Relaxed surfaces of KPrSe2 (R-3m)

Miller indices refer to the conventional cell with roughly a = 4.4 Å, c = 23.1 Å. A slab's termination, or an adsorbate's site, needn't be the most stable one. Unless it was free, the lattice is the bulk crystal's, which may come from another functional.

A (10-14) slab (5 K, 5 Pr and 10 Se atoms), relaxed in r2SCAN+rVV10:
20
Lattice="4.3464 0 0 0 9.0874 0 0 0 28.3968" pbc="T T F"
K 2.173 2.835 7.805
Se 0 5.36 7.771
Se 0 0.288 8.054
Pr 2.173 7.279 8.126
Pr 0 0.439 11.03
Se 2.173 7.426 10.988
K 0 4.92 11.06
Se 2.173 2.463 11.188
Se 0 0.411 14.039
Pr 2.173 2.465 14.198
K 2.173 7.009 14.198
Se 0 4.518 14.358
Se 2.173 2.466 17.209
K 0 0.01 17.337
Pr 0 4.491 17.366
Se 2.173 6.591 17.408
Se 0 4.641 20.343
Pr 2.173 6.738 20.271
K 2.173 2.095 20.592
Se 0 8.657 20.626

A (10-17) slab (12 K, 12 Pr and 24 Se atoms), relaxed in r2SCAN+rVV10:
48
Lattice="8.6929 0 0 -2.1732 11.5988 0 0 0 30.3112" pbc="T T F"
K 6.52 11.228 7.787
Se -0.022 9.103 8.612
Se 4.369 9.101 8.611
Pr 2.171 7.172 9.224
Pr 6.523 7.134 9.291
Se 0.015 5.181 9.402
Se 4.331 5.206 9.423
K 2.208 2.918 10.244
K 6.483 2.915 10.229
Se 0 0.535 10.95
Se 4.346 0.531 11.038
Pr 0.018 10.129 11.397
Pr 4.328 10.127 11.395
Se 2.171 8.088 11.937
Se 6.521 8.1 11.981
K 0.004 5.693 12.724
K 4.342 5.701 12.733
Se 2.174 3.356 13.531
Se 6.519 3.352 13.505
Pr -0.002 1.337 13.902
Pr 4.349 1.323 13.916
Se -0.012 10.91 14.305
Se 4.358 10.907 14.304
K 2.171 8.55 15.144
K 6.522 8.552 15.167
Se 0.012 6.192 16.007
Se 4.335 6.195 16.007
Pr 2.175 4.166 16.409
Pr 6.518 4.18 16.395
Se -0.001 2.147 16.78
Se 4.347 2.151 16.806
K -0.004 11.409 17.587
K 4.351 11.401 17.578
Se 2.172 9.001 18.33
Se 6.521 9.014 18.374
Pr -0.018 6.973 18.914
Pr 4.365 6.975 18.916
Se 6.52 4.972 19.273
Se 2.174 4.968 19.361
K -0.035 2.585 20.067
K 4.383 2.588 20.082
Se 2.158 0.322 20.91
Se 6.535 0.297 20.888
Pr 2.17 9.968 21.02
Pr 6.522 9.93 21.088
Se 0.022 7.999 21.699
Se 4.324 8.001 21.7
K 2.173 5.874 22.524

A (0001) slab (4 K, 4 Pr and 8 Se atoms), relaxed in r2SCAN+rVV10:
16
Lattice="4.3464 0 0 0 7.5282 0 0 0 30.7115" pbc="T T F"
K 0 0.028 8.117
Se 0 2.503 9.95
Se 2.173 6.281 9.904
Pr 0 4.993 11.542
Pr 2.173 1.278 11.592
Se 2.173 3.787 13.201
Se 0 7.503 13.205
K 0 2.504 15.356
K 2.173 6.279 15.356
Se 2.173 1.28 17.506
Se 0 4.996 17.511
Pr 0 7.505 19.119
Pr 2.173 3.79 19.17
Se 0 2.501 20.808
Se 2.173 6.28 20.762
K 2.173 1.227 22.595

A (1 0 -1 10) slab (7 K, 7 Pr and 14 Se atoms), relaxed in r2SCAN+rVV10:
28
Lattice="4.3464 0 0 0 14.6567 0 0 0 28.7375" pbc="T T F"
Se 0 2.627 7.862
K 0 8.016 8.645
Pr 2.173 0.845 8.751
Se 0 13.543 9.259
Se 2.173 6.061 9.686
Pr 0 4.078 10.345
K 2.173 11.558 10.545
Se 2.173 2.222 11.294
Se 0 9.267 11.623
K 0 0.004 12.436
Pr 2.173 7.291 12.412
Se 0 5.402 13.133
Se 2.173 12.471 13.654
K 2.173 3.222 14.369
Pr 0 10.551 14.369
Se 2.173 8.631 15.083
Se 0 1.042 15.604
K 0 6.441 16.302
Pr 2.173 13.811 16.326
Se 0 11.835 17.114
Se 2.173 4.223 17.443
K 2.173 9.543 18.193
Pr 0 2.367 18.392
Se 2.173 0.384 19.052
Se 0 7.558 19.479
Pr 2.173 5.599 19.986
K 0 13.086 20.092
Se 0 3.818 20.875
